Relaxed structures from a DFT study of an O vacancy near the interface of Si4O5N2 on Si(001)

They can include metastable forms and reference structures, such as a clean host or a free molecule. Learned potentials proposed many of the starting structures, and made any amorphous part.

A periodic cell (H6N22O53Si154, charge +2), relaxed in r2SCAN:
235
Lattice="11.5491 0 0 0 11.5491 0 -0.5436 -0.5228 28.8671" pbc="T T T"
O 10.927 7.344 0.173
O 0.288 11.426 0.266
O 3.229 11.352 0.275
Si 10.217 -0.003 0.608
Si 9.351 3.865 0.619
O 5.199 5.997 0.609
Si 2.243 3.593 0.655
Si 4.601 7.496 0.69
Si 4.851 11.236 0.661
Si 5.26 3.243 0.835
Si 9.472 7.505 1.026
Si 2.29 7.589 0.983
Si 1.762 11.386 1.083
Si 9.553 1.863 1.938
O 5.548 8.059 1.88
Si 1.806 5.538 2.018
Si 9.506 9.636 1.977
Si 5.519 5.21 2.06
Si 5.47 1.427 2.157
Si 1.814 1.852 2.212
Si 9.37 5.564 2.238
Si 1.77 9.44 2.322
Si 5.487 9.657 2.312
Si 7.555 1.738 3.319
Si 11.409 5.575 3.427
Si 7.578 9.674 3.408
Si 11.373 1.897 3.469
Si 3.66 5.547 3.504
Si 7.399 5.619 3.452
Si 11.315 9.477 3.506
Si 3.665 1.736 3.629
Si 3.624 9.572 3.726
Si 7.481 7.63 4.723
Si 7.567 -0.06 4.85
Si 7.48 3.667 4.771
Si 11.34 7.517 4.808
Si 11.362 11.459 4.796
Si 3.68 3.689 4.928
Si 11.378 3.742 4.892
Si 3.682 7.516 4.862
Si 3.618 11.452 5.045
Si 9.396 7.543 6.143
Si 9.473 -0.1 6.205
Si 5.621 3.684 6.234
Si 9.406 3.71 6.184
Si 1.722 7.538 6.184
Si 5.616 7.57 6.188
Si 5.631 11.432 6.229
Si 1.658 -0.105 6.269
Si 1.739 3.7 6.263
Si 1.701 9.477 7.539
Si 9.437 9.484 7.519
Si 1.71 1.79 7.626
Si 5.607 1.772 7.602
Si 9.447 1.798 7.583
Si 1.734 5.645 7.594
Si 5.626 5.641 7.561
Si 9.404 5.642 7.552
Si 5.599 9.489 7.56
Si 3.666 1.76 8.932
Si 7.522 1.762 8.948
Si 3.684 5.645 8.93
Si 11.34 5.638 8.936
Si 3.635 9.499 8.88
Si 7.526 9.495 8.912
Si 11.35 9.487 8.909
Si 11.353 1.783 8.972
Si 7.515 5.638 8.954
Si -0.184 -0.161 10.318
Si 3.647 -0.165 10.289
Si 7.512 -0.157 10.323
Si -0.187 3.701 10.304
Si 3.673 3.684 10.268
Si 7.507 3.686 10.279
Si -0.185 7.591 10.28
Si 3.649 7.604 10.266
Si 7.519 7.589 10.284
Si 9.422 3.646 11.623
Si 1.761 3.66 11.641
Si 5.585 3.687 11.635
Si 9.45 7.608 11.632
Si 5.573 7.665 11.616
Si 1.754 -0.171 11.691
Si 5.553 -0.161 11.664
Si 9.444 -0.157 11.685
Si 1.736 7.562 11.661
Si 9.467 5.616 12.846
Si 5.526 5.698 12.85
Si 5.551 1.755 13.018
Si 1.745 5.588 12.964
Si 1.738 1.754 13.061
Si 9.432 1.758 13.058
Si 1.795 9.463 13.084
Si 5.605 9.525 13.115
Si 9.438 9.493 13.077
Si 7.502 5.773 14.048
Si -0.224 5.435 14.247
Si 3.683 5.673 14.309
Si -0.191 1.705 14.439
Si 7.468 1.717 14.382
Si 3.665 1.803 14.441
Si -0.162 9.417 14.398
Si 3.704 9.454 14.531
Si 7.546 9.619 14.515
Si 7.31 3.85 15.284
Si -0.131 7.361 15.524
Si 7.509 7.547 15.597
Si 3.6 3.802 15.74
Si -0.19 -0.241 15.807
Si 3.732 -0.111 15.826
Si -0.276 3.607 15.83
Si 3.72 7.47 15.878
Si 7.615 -0.026 16.056
Si 9.053 3.847 16.738
Si 5.606 4.434 16.8
Si 9.475 7.078 16.755
Si 1.673 6.873 16.932
Si 1.741 0.148 17.033
Si 5.761 6.786 16.952
H 1.725 1.646 17.077
Si 1.692 4.361 17.051
Si 5.582 -0.069 17.317
N 9.268 5.421 17.395
Si 9.674 -0.044 17.466
O 8.295 2.757 17.788
O 1.36 7.833 18.245
O 5.36 10.086 18.229
N 5.661 1.314 18.448
O 6.017 3.935 18.35
N 9.777 7.618 18.404
O 10.228 1.125 18.523
O 1.975 3.678 18.532
O 6.248 6.948 18.525
O 9.487 10.23 18.464
Si 6.894 2.594 18.61
Si 9.705 5.989 18.919
Si 1.839 -0.088 19.368
O 11.141 5.411 19.415
Si 9.384 8.92 19.4
N 3.556 -0.137 19.64
O 3.406 8.639 19.603
Si 4.424 9.907 19.568
Si 1.796 8.348 19.704
Si 4.545 1.282 19.791
Si 7.134 7.042 19.874
Si 10.856 1.317 20.018
N 1.037 1.457 19.96
Si 1.926 2.996 20
N 7.795 8.646 19.992
O 7.394 2.337 20.127
N 8.492 5.904 20.111
N 1.178 9.965 20.101
N 3.481 2.487 20.558
O 1.343 7.06 20.69
O 7.551 -0.3 20.756
Si 0.467 5.639 20.761
O 10.343 9.004 20.771
O 5.417 9.677 20.834
O 10.564 -0.013 20.884
O 10.152 2.497 20.908
O 1.348 4.251 20.954
H 6.189 6.809 20.969
Si 7.027 9.745 21.031
Si 7.044 1.176 21.222
Si -0.151 10.19 21.166
N 5.368 1.14 21.366
Si 9.021 5.598 21.695
N 10.767 5.708 21.987
H 2.932 0.481 22.133
Si 3.873 1.605 22.053
Si 9.236 2.655 22.253
O 8.587 4.138 22.251
O 8.004 1.612 22.458
O 8.231 6.705 22.59
O 7.397 9.31 22.577
O 0.411 10.416 22.704
Si 7.377 7.867 23.293
O 5.801 7.426 23.384
O 3.879 2.126 23.616
O 10.157 2.45 23.581
Si 11.031 5.899 23.647
H 1.372 4.455 23.745
O -0.445 7.51 23.996
Si 0.813 10.965 24.176
H 7.083 4.537 24.252
N 0.908 5.169 24.289
O 3.394 8.126 24.269
O 2.238 0.183 24.422
O 9.71 5.493 24.502
Si 4.866 7.524 24.678
O -0.332 0.377 24.794
Si 3.404 1.217 24.895
N 7.993 7.853 24.91
Si 10.342 1.726 25.001
N 7.151 5.035 25.131
N 0.973 9.513 25.087
Si 8.454 6.134 25.31
O 4.653 6.066 25.384
Si 0.029 8.16 25.357
Si 2.386 8.636 25.399
O 4.679 0.36 25.476
O 8.943 1.26 25.704
O 1.487 7.222 25.823
N 5.482 8.645 25.833
Si 1.342 5.493 25.91
O 10.993 2.795 26.013
Si 7.178 8.907 26.027
N 7.187 10.655 26.03
O 2.932 2.2 26.082
Si 5.801 5.175 26.163
O 2.61 4.73 26.534
Si 5.712 -0.151 26.596
Si 8.175 0.307 26.717
O 10.754 7.978 26.695
O 3.041 9.239 26.696
N 5.173 3.675 26.783
N 0.01 5.309 26.969
N 8.876 6.155 26.956
Si 3.444 3.408 27.064
O 6.66 1.198 27.171
Si 4.557 9.017 27.226
Si -0.359 3.649 27.369
O 6.333 6.054 27.424
Si 10.44 6.53 27.456
O 7.531 8.439 27.542
Si 6.149 2.763 27.916
N 5.05 10.526 27.905
O 9.004 -0.178 27.982
Si 7.652 6.841 27.961
O 0.855 2.928 28.123
O 4.485 7.804 28.238
O 7.575 3.333 28.366
O 10.006 3.637 28.431
H 1.285 7.255 28.452
N 3.264 3.014 28.744

A periodic cell (H6N22O53Si154), relaxed in r2SCAN:
235
Lattice="11.5491 0 0 0 11.5491 0 -0.5436 -0.5228 28.8671" pbc="T T T"
O 10.956 7.316 0.156
O 0.491 11.335 0.263
O 3.385 11.307 0.277
Si 10.393 11.387 0.411
Si 9.315 3.828 0.563
O 5.172 6.026 0.554
Si 4.604 7.542 0.602
Si 5.035 11.247 0.558
Si 2.253 3.553 0.651
Si 5.275 3.272 0.781
Si 9.507 7.445 0.991
Si 2.31 7.589 0.996
Si 1.934 11.342 1.089
Si 9.618 1.759 1.756
O 5.607 8.077 1.774
Si 9.604 9.582 1.925
Si 5.512 5.238 1.994
Si 1.825 5.526 2.003
Si 5.545 1.449 2.098
Si 1.897 1.813 2.213
Si 9.38 5.511 2.216
Si 5.592 9.663 2.237
Si 1.873 9.423 2.362
Si 7.636 1.712 3.231
Si 11.399 1.842 3.377
Si 7.404 5.619 3.408
Si 11.423 5.551 3.399
Si 7.662 9.658 3.361
Si 3.688 5.553 3.477
Si 11.384 9.458 3.487
Si 3.756 1.716 3.606
Si 3.75 9.562 3.709
Si 7.525 3.649 4.708
Si 7.524 7.621 4.693
Si 7.616 -0.066 4.798
Si 11.404 3.693 4.829
Si 3.736 7.51 4.85
Si 11.38 7.497 4.785
Si 11.394 11.444 4.766
Si 3.733 3.682 4.893
Si 3.682 11.441 5.03
Si 9.44 3.701 6.142
Si 9.434 7.537 6.122
Si 9.505 -0.105 6.179
Si 1.771 3.681 6.212
Si 5.673 3.673 6.2
Si 1.763 7.535 6.161
Si 5.667 7.563 6.177
Si 1.701 11.435 6.233
Si 5.69 11.428 6.21
Si 5.67 5.63 7.542
Si 9.437 5.632 7.526
Si 1.728 9.475 7.519
Si 5.635 9.487 7.548
Si 9.461 9.483 7.501
Si 1.743 1.783 7.595
Si 5.645 1.771 7.584
Si 9.47 1.797 7.558
Si 1.764 5.63 7.558
Si -0.168 1.786 8.945
Si 3.694 1.761 8.911
Si 7.552 1.767 8.939
Si 3.712 5.64 8.906
Si 7.551 5.636 8.944
Si 11.371 5.639 8.914
Si 3.661 9.503 8.865
Si 7.554 9.496 8.909
Si 11.373 9.492 8.895
Si -0.168 -0.151 10.306
Si 3.663 -0.158 10.279
Si 7.531 -0.15 10.321
Si -0.167 3.703 10.286
Si 3.692 3.685 10.255
Si 7.529 3.689 10.278
Si -0.168 7.595 10.268
Si 3.666 7.604 10.253
Si 7.54 7.589 10.282
Si 1.775 3.67 11.632
Si 5.598 3.694 11.633
Si 9.445 3.655 11.619
Si 9.469 7.618 11.635
Si 5.586 7.67 11.614
Si 1.765 -0.155 11.686
Si 5.565 -0.147 11.663
Si 9.463 -0.141 11.685
Si 1.748 7.574 11.657
Si 9.483 5.624 12.851
Si 5.531 5.705 12.857
Si 5.552 1.768 13.029
Si 1.749 5.598 12.963
Si 1.738 1.771 13.063
Si 9.44 1.774 13.066
Si 1.794 9.482 13.086
Si 5.606 9.54 13.117
Si 9.445 9.511 13.084
Si 7.513 5.783 14.048
Si -0.213 5.448 14.264
Si 3.679 5.69 14.318
Si 7.471 1.74 14.394
Si -0.16 9.446 14.418
Si -0.189 1.73 14.457
Si 3.655 1.825 14.453
Si 3.699 9.48 14.539
Si 7.545 9.652 14.523
Si 7.311 3.872 15.303
Si -0.125 7.38 15.533
Si 7.511 7.569 15.583
Si -0.213 -0.206 15.838
Si 3.699 -0.085 15.845
Si 3.584 3.826 15.76
Si -0.281 3.626 15.867
Si 3.708 7.491 15.885
Si 7.592 0.012 16.087
Si 9.036 3.876 16.78
Si 5.594 4.467 16.805
Si 9.473 7.116 16.757
Si 5.759 6.822 16.942
Si 1.663 6.9 16.97
Si 1.71 0.157 17.077
H 1.706 1.656 17.119
Si 1.689 4.372 17.113
Si 5.54 -0.016 17.344
N 9.273 5.461 17.4
Si 9.65 0.004 17.518
O 8.256 2.805 17.838
O 5.328 10.124 18.226
O 1.339 7.881 18.262
O 5.981 3.979 18.362
N 9.774 7.677 18.391
N 5.601 1.359 18.484
O 6.255 7.01 18.5
O 9.476 10.265 18.489
O 10.171 1.146 18.613
Si 6.842 2.631 18.649
O 1.983 3.673 18.586
Si 9.701 6.051 18.924
Si 1.787 -0.071 19.425
O 11.123 5.461 19.439
Si 9.368 8.955 19.424
N 3.514 -0.112 19.632
O 3.386 8.669 19.593
Si 4.395 9.942 19.569
Si 1.779 8.378 19.734
Si 4.487 1.31 19.852
Si 7.117 7.105 19.872
N 0.978 1.472 20.005
N 7.769 8.711 19.998
Si 10.801 1.32 20.122
Si 1.874 3.007 20.072
N 8.486 6.002 20.091
O 7.305 2.365 20.17
N 1.155 9.981 20.171
N 3.397 2.451 20.669
O 1.348 7.084 20.699
O 7.526 -0.253 20.811
Si 0.427 5.692 20.808
O 10.327 9.008 20.789
O 5.39 9.718 20.824
H 6.14 6.855 20.931
O 10.563 -0.018 20.992
O 10.088 2.498 20.998
O 1.282 4.28 20.984
Si 6.996 9.785 21.067
Si 6.97 1.204 21.281
Si -0.167 10.168 21.274
N 5.296 1.112 21.418
Si 9.001 5.721 21.696
N 10.74 5.86 22.018
H 2.852 0.283 22.084
Si 3.758 1.442 22.136
O 8.442 4.262 22.096
Si 9.091 2.803 22.269
O 7.909 1.706 22.5
O 8.157 6.813 22.522
O 7.316 9.341 22.606
O 0.375 10.307 22.825
Si 7.268 7.883 23.314
O 5.695 7.441 23.357
O 3.682 1.799 23.723
O 9.842 2.898 23.683
H 1.285 4.643 23.734
Si 11.035 6.156 23.697
O -0.023 1.111 24.128
O 11.07 7.75 24.056
Si 0.459 -0.414 24.256
H 7.126 4.457 24.297
N 0.892 5.383 24.302
O 3.24 8.041 24.303
O 9.69 5.627 24.434
O 2.072 -0.194 24.702
Si 4.742 7.514 24.664
Si 10.377 1.974 24.866
N 7.912 7.796 24.904
Si 3.384 0.799 25.02
N 7.169 4.986 25.158
O 4.82 0.05 25.349
Si 8.435 6.135 25.311
Si -0.148 8.702 25.348
N 10.761 10.31 25.294
O 4.656 6.03 25.358
O 9.267 0.995 25.523
Si 2.171 8.357 25.522
N 5.424 8.643 25.782
N 7.485 10.535 25.911
O 10.967 2.885 26.032
Si 1.414 5.454 25.952
Si 7.122 8.847 26.02
Si 9.221 11.027 26.09
Si 5.779 5.142 26.152
O 3.092 1.775 26.277
O 2.473 4.288 26.307
O 2.037 6.903 26.268
Si 6.007 -0.144 26.509
O 2.926 9.344 26.573
N 5.13 3.656 26.747
O 10.937 7.958 26.714
N 8.929 6.195 26.932
Si 3.45 3.2 27.002
N 0.073 5.285 27.029
O 6.487 1.28 27.109
Si 4.443 9.11 27.104
Si -0.355 3.672 27.411
O 6.346 6.011 27.418
Si 10.521 6.545 27.419
O 7.467 8.387 27.546
O 9.395 10.944 27.711
Si 6.13 2.702 27.836
N 5.163 10.523 27.798
Si 7.667 6.804 27.938
O 0.76 2.827 28.207
O 4.374 7.901 28.164
O 7.519 3.342 28.369
O 9.968 3.707 28.427
H 1.237 7.328 28.515
N 3.247 2.985 28.729

A periodic cell (H6N22O53Si154), relaxed in r2SCAN:
235
Lattice="11.5491 0 0 0 11.5491 0 -0.5436 -0.5228 28.8671" pbc="T T T"
O 10.896 7.255 0.16
O 0.446 11.311 0.307
O 3.352 11.302 0.331
Si 10.349 11.345 0.48
Si 2.198 3.548 0.633
Si 9.289 3.818 0.57
O 5.14 6.019 0.578
Si 4.566 7.532 0.646
Si 4.999 11.247 0.62
Si 5.201 3.267 0.791
Si 9.46 7.406 1.01
Si 2.271 7.576 1.027
Si 1.894 11.329 1.127
Si 9.574 1.744 1.775
O 5.562 8.059 1.826
Si 5.472 5.219 2.013
Si 1.795 5.507 2.017
Si 9.575 9.539 1.964
Si 5.505 1.457 2.126
Si 1.856 1.815 2.218
Si 9.376 5.48 2.241
Si 5.564 9.648 2.281
Si 1.845 9.409 2.396
Si 7.604 1.701 3.251
Si 11.363 1.833 3.389
Si 11.409 5.534 3.427
Si 7.384 5.585 3.414
Si 7.638 9.63 3.392
Si 3.657 5.54 3.496
Si 11.359 9.432 3.519
Si 3.712 1.713 3.621
Si 3.721 9.55 3.743
Si 7.505 3.629 4.729
Si 7.508 7.589 4.706
Si 7.593 -0.081 4.814
Si 11.386 3.674 4.85
Si 11.368 7.475 4.814
Si 11.372 11.431 4.777
Si 3.711 3.671 4.911
Si 3.715 7.493 4.87
Si 3.656 11.437 5.046
Si 9.418 7.515 6.136
Si 1.754 3.664 6.23
Si 5.654 3.655 6.215
Si 9.424 3.684 6.159
Si 1.75 7.516 6.184
Si 5.651 7.539 6.187
Si 1.678 11.421 6.247
Si 5.669 11.415 6.221
Si 9.486 11.43 6.19
Si 9.429 5.613 7.54
Si 1.718 9.461 7.531
Si 9.452 9.465 7.508
Si 1.733 1.765 7.611
Si 5.635 1.753 7.596
Si 9.462 1.78 7.57
Si 1.755 5.611 7.575
Si 5.66 5.61 7.553
Si 5.625 9.469 7.551
Si 3.687 1.742 8.923
Si 7.545 1.75 8.947
Si 3.707 5.619 8.916
Si 11.364 5.62 8.925
Si 3.656 9.486 8.871
Si 7.546 9.479 8.91
Si 11.366 9.475 8.902
Si 11.373 1.769 8.958
Si 7.544 5.618 8.951
Si -0.167 -0.171 10.312
Si 3.666 -0.178 10.287
Si 7.532 -0.169 10.323
Si -0.166 3.686 10.296
Si 3.692 3.667 10.264
Si 7.53 3.672 10.28
Si -0.166 7.577 10.273
Si 3.668 7.586 10.254
Si 7.54 7.573 10.282
Si 9.446 3.639 11.621
Si 1.778 3.652 11.64
Si 5.605 3.679 11.634
Si 9.471 7.601 11.632
Si 5.59 7.653 11.612
Si 1.77 -0.177 11.691
Si 5.572 -0.166 11.666
Si 9.464 -0.161 11.686
Si 1.755 7.553 11.657
Si 9.488 5.609 12.847
Si 5.543 5.69 12.854
Si 5.569 1.753 13.023
Si 1.761 5.582 12.968
Si 1.751 1.751 13.065
Si 9.45 1.756 13.06
Si 1.808 9.457 13.085
Si 5.621 9.518 13.116
Si 9.455 9.49 13.08
Si 7.523 5.772 14.048
Si -0.209 5.436 14.257
Si 3.699 5.67 14.317
Si -0.18 1.707 14.449
Si 7.487 1.723 14.389
Si 3.679 1.811 14.444
Si -0.148 9.418 14.408
Si 3.718 9.458 14.533
Si 7.562 9.622 14.522
Si 7.335 3.858 15.295
Si -0.123 7.362 15.538
Si 7.536 7.546 15.597
Si -0.183 -0.237 15.821
Si 3.737 -0.101 15.825
Si -0.259 3.612 15.846
Si 3.615 3.806 15.76
Si 3.738 7.473 15.88
Si 7.625 -0.015 16.067
Si 9.071 3.858 16.761
Si 5.629 4.447 16.809
Si 9.49 7.082 16.791
Si 1.688 6.88 16.937
Si 1.749 0.18 17.034
H 1.735 1.679 17.045
Si 5.785 6.801 16.955
Si 1.705 4.374 17.081
Si 5.582 -0.037 17.32
N 9.288 5.426 17.429
Si 9.682 -0.042 17.494
O 8.308 2.756 17.79
O 1.371 7.847 18.237
O 5.367 10.117 18.222
N 5.648 1.351 18.437
O 6.05 3.959 18.357
N 9.769 7.632 18.432
O 6.287 6.982 18.513
O 9.471 10.231 18.477
O 10.242 1.107 18.559
Si 6.904 2.6 18.617
O 1.977 3.723 18.573
Si 9.691 6.005 18.967
Si 1.843 -0.046 19.37
Si 9.387 8.935 19.441
O 11.119 5.442 19.489
N 3.558 -0.097 19.622
O 3.417 8.671 19.568
Si 4.428 9.946 19.562
Si 1.809 8.38 19.693
Si 4.536 1.329 19.8
Si 7.13 7.065 19.899
N 1.044 1.494 19.967
N 7.799 8.665 20.036
Si 10.868 1.318 20.062
O 7.403 2.316 20.121
Si 1.915 3.051 20.053
N 8.473 5.924 20.142
N 1.187 9.995 20.059
N 3.479 2.531 20.589
O 1.357 7.112 20.69
O 7.563 -0.303 20.836
Si 0.433 5.722 20.842
O 10.376 9.028 20.779
O 5.409 9.711 20.825
O 10.138 2.497 20.91
H 6.124 6.843 20.938
O 10.622 -0.005 20.954
O 1.312 4.309 21
Si 7.012 9.744 21.089
Si 7.043 1.186 21.249
Si -0.088 10.187 21.201
N 5.362 1.154 21.35
Si 9.006 5.663 21.752
H 2.878 0.529 22.095
Si 3.875 1.604 22.085
N 10.736 5.943 22.051
O 8.647 4.166 22.247
Si 9.25 2.672 22.28
O 7.98 1.668 22.474
O 8.051 6.686 22.572
O 7.298 9.266 22.626
O 0.577 10.336 22.687
Si 7.186 7.811 23.335
O 5.591 7.446 23.385
O 10.165 2.422 23.576
O 3.972 2.012 23.66
H 1.274 4.92 23.686
Si 10.927 6.283 23.741
O 10.689 7.864 24.11
Si 1.065 10.877 24.168
H 7.049 4.386 24.308
N 0.842 5.583 24.317
O 2.607 -0.165 24.381
O 3.153 8.096 24.388
O 9.643 5.578 24.464
O 0.212 0.637 24.559
Si 4.646 7.521 24.703
Si 3.639 0.986 24.923
Si 10.537 1.615 24.92
N 7.808 7.734 24.935
N 7.087 4.944 25.149
N 0.794 9.534 25.199
Si 8.361 6.073 25.322
O 5.003 0.253 25.411
O 4.569 6.023 25.371
Si 10.737 8.895 25.413
O 9.363 0.662 25.498
Si 2.119 8.521 25.603
N 5.341 8.622 25.826
O 10.914 2.737 26.009
Si 1.332 5.567 25.974
N 7.365 10.472 26.006
O 3.055 1.899 26.129
Si 5.707 5.129 26.147
Si 7.024 8.784 26.06
Si 9.073 10.757 26.178
O 1.78 7.091 26.298
O 2.447 4.441 26.355
Si 6.032 -0.109 26.637
O 10.799 7.942 26.738
O 2.926 9.411 26.679
N 5.09 3.645 26.762
N 8.837 6.125 26.95
Si 3.391 3.263 26.984
N -0.025 5.25 26.989
Si 4.428 9.124 27.176
O 6.565 1.286 27.276
Si -0.417 3.608 27.346
O 6.261 6.002 27.41
Si 10.425 6.507 27.418
O 7.405 8.334 27.58
O 9.32 10.858 27.795
Si 6.091 2.729 27.894
N 5.141 10.542 27.866
Si 7.593 6.748 27.965
O 0.725 2.832 28.175
O 4.351 7.906 28.223
O 9.897 3.608 28.355
O 7.43 3.442 28.467
H 1.178 7.317 28.556
N 3.19 2.977 28.705

A periodic cell (H6N22O53Si154, charge +2), relaxed in HSE06:
235
Lattice="11.5491 0 0 0 11.5491 0 -0.5436 -0.5228 28.8671" pbc="T T T"
O 10.929 7.338 0.167
O 3.222 11.345 0.293
O 0.281 11.425 0.288
Si 10.212 -0.006 0.629
Si 9.354 3.856 0.628
O 5.197 6.004 0.63
Si 2.243 3.599 0.661
Si 4.601 7.5 0.715
Si 4.843 11.233 0.667
Si 5.246 3.251 0.84
Si 9.479 7.502 1.022
Si 2.289 7.587 1.01
Si 1.756 11.385 1.097
O 5.545 8.062 1.904
Si 9.557 1.862 1.957
Si 1.81 5.535 2.039
Si 9.51 9.629 1.989
Si 5.514 5.212 2.074
Si 5.464 1.43 2.16
Si 1.818 1.854 2.219
Si 9.374 5.564 2.241
Si 1.769 9.442 2.34
Si 5.483 9.659 2.326
Si 7.552 1.739 3.323
Si 11.409 5.573 3.438
Si 7.579 9.673 3.414
Si 11.378 1.899 3.48
Si 3.661 5.549 3.52
Si 7.403 5.617 3.458
Si 11.315 9.476 3.521
Si 3.666 1.737 3.637
Si 3.622 9.576 3.739
Si 7.482 7.629 4.728
Si 7.481 3.665 4.777
Si 11.341 7.515 4.818
Si 11.364 11.46 4.804
Si 7.568 -0.059 4.854
Si 3.683 3.689 4.938
Si 11.379 3.742 4.903
Si 3.681 7.518 4.872
Si 3.618 11.456 5.056
Si 9.396 7.543 6.148
Si 9.473 -0.098 6.209
Si 5.624 3.684 6.241
Si 9.406 3.709 6.189
Si 1.722 7.538 6.191
Si 5.618 7.57 6.194
Si 5.633 11.433 6.233
Si 1.658 -0.104 6.276
Si 1.741 3.702 6.27
Si 1.702 9.478 7.543
Si 9.438 9.486 7.52
Si 1.711 1.79 7.631
Si 5.61 1.772 7.606
Si 9.447 1.798 7.587
Si 1.735 5.646 7.599
Si 5.627 5.642 7.565
Si 9.404 5.641 7.555
Si 5.601 9.491 7.563
Si 3.667 1.759 8.933
Si 3.686 5.647 8.933
Si 11.341 5.639 8.938
Si 3.637 9.5 8.88
Si 7.528 9.496 8.913
Si 11.35 9.489 8.91
Si 7.524 1.762 8.95
Si 11.354 1.784 8.975
Si 7.517 5.64 8.957
Si -0.183 -0.16 10.319
Si 3.648 -0.164 10.289
Si 7.514 -0.157 10.324
Si -0.186 3.702 10.303
Si 3.674 3.685 10.266
Si 7.509 3.687 10.278
Si -0.184 7.593 10.279
Si 3.65 7.606 10.266
Si 7.52 7.591 10.284
Si 9.424 3.647 11.62
Si 1.763 3.662 11.638
Si 5.588 3.686 11.631
Si 9.451 7.612 11.63
Si 5.574 7.668 11.612
Si 1.754 -0.17 11.691
Si 5.555 -0.161 11.662
Si 9.446 -0.155 11.684
Si 1.736 7.565 11.659
Si 9.47 5.619 12.839
Si 5.527 5.698 12.839
Si 5.553 1.756 13.014
Si 1.747 5.591 12.959
Si 1.74 1.757 13.057
Si 9.434 1.761 13.054
Si 1.795 9.465 13.082
Si 5.606 9.525 13.112
Si 9.438 9.495 13.075
Si 7.503 5.774 14.034
Si -0.221 5.44 14.24
Si 3.687 5.672 14.298
Si -0.19 1.711 14.432
Si 7.469 1.718 14.375
Si 3.666 1.805 14.434
Si -0.162 9.42 14.396
Si 3.705 9.453 14.526
Si 7.546 9.622 14.512
Si 7.313 3.854 15.271
Si -0.129 7.362 15.521
Si 7.511 7.542 15.582
Si 3.602 3.805 15.727
Si -0.191 -0.234 15.8
Si 3.729 -0.109 15.816
Si -0.277 3.615 15.819
Si 3.728 7.464 15.864
Si 7.612 -0.022 16.051
Si 9.051 3.852 16.73
Si 9.473 7.072 16.746
Si 5.608 4.436 16.783
Si 5.769 6.784 16.943
Si 1.682 6.87 16.918
Si 1.74 0.166 17.019
H 1.724 1.665 17.046
Si 1.694 4.363 17.036
Si 5.574 -0.061 17.311
N 9.271 5.422 17.394
Si 9.672 -0.039 17.459
O 8.285 2.756 17.767
O 1.386 7.825 18.236
O 5.352 10.099 18.224
O 6.012 3.932 18.329
N 5.652 1.321 18.436
N 9.761 7.623 18.391
O 9.483 10.231 18.446
O 10.222 1.122 18.523
O 1.972 3.683 18.519
O 6.264 6.953 18.511
Si 6.887 2.594 18.593
Si 9.7 6 18.915
Si 1.838 -0.077 19.355
O 11.135 5.431 19.415
Si 9.382 8.928 19.388
N 3.552 -0.126 19.63
O 3.412 8.65 19.603
Si 4.423 9.921 19.564
Si 1.806 8.351 19.692
Si 4.539 1.292 19.78
N 1.035 1.465 19.944
Si 7.139 7.055 19.865
Si 10.857 1.315 20.014
Si 1.922 3.005 19.985
N 7.797 8.659 19.989
O 7.39 2.333 20.107
N 8.494 5.918 20.112
N 1.185 9.97 20.083
N 3.473 2.492 20.548
O 1.347 7.07 20.68
O 10.353 9.01 20.747
O 7.546 -0.295 20.773
Si 0.467 5.653 20.754
O 5.417 9.69 20.826
O 10.58 -0.016 20.878
O 10.151 2.48 20.918
O 1.345 4.263 20.936
H 6.189 6.826 20.958
Si 7.024 9.749 21.032
Si 7.035 1.186 21.211
Si -0.139 10.188 21.153
N 5.36 1.153 21.348
Si 9.025 5.606 21.692
Si 3.866 1.608 22.041
N 10.77 5.725 21.983
H 2.926 0.484 22.12
O 8.606 4.142 22.242
Si 9.231 2.652 22.256
O 7.981 1.632 22.449
O 8.225 6.701 22.591
O 7.384 9.301 22.574
O 0.422 10.409 22.693
Si 7.368 7.861 23.291
O 5.795 7.418 23.39
O 3.882 2.115 23.607
O 10.131 2.43 23.593
Si 11.027 5.906 23.644
H 1.392 4.495 23.718
O -0.448 7.513 24
Si 0.822 10.957 24.166
H 7.087 4.529 24.262
N 0.896 5.165 24.287
O 3.4 8.109 24.277
O 2.243 0.18 24.412
O 9.706 5.503 24.494
Si 4.87 7.513 24.688
O -0.322 0.369 24.783
Si 3.411 1.21 24.887
N 7.981 7.851 24.909
Si 10.34 1.705 25.008
N 7.156 5.031 25.137
N 0.985 9.504 25.078
Si 8.451 6.139 25.305
O 4.666 6.059 25.395
Si 0.039 8.154 25.358
Si 2.392 8.622 25.401
O 4.68 0.349 25.474
O 8.955 1.222 25.723
O 1.486 7.213 25.82
N 5.476 8.638 25.845
Si 1.335 5.481 25.904
O 10.989 2.773 26.021
Si 7.17 8.9 26.032
N 7.18 10.646 26.044
O 2.951 2.192 26.078
Si 5.813 5.169 26.172
O 2.604 4.717 26.518
Si 5.705 -0.161 26.599
Si 8.167 0.292 26.738
O 10.767 7.973 26.694
O 3.038 9.213 26.705
N 5.178 3.673 26.792
N 8.881 6.161 26.948
N 0.005 5.298 26.962
Si 3.447 3.405 27.06
O 6.653 1.187 27.178
Si 4.553 9.008 27.239
Si -0.367 3.639 27.369
O 6.345 6.044 27.435
Si 10.444 6.527 27.451
O 7.53 8.432 27.542
Si 6.142 2.754 27.927
N 5.035 10.523 27.91
O 8.981 -0.187 28.012
Si 7.662 6.838 27.957
O 0.844 2.936 28.139
O 4.487 7.81 28.266
O 7.565 3.308 28.395
O 9.992 3.628 28.422
H 1.286 7.239 28.479
N 3.259 3.022 28.741
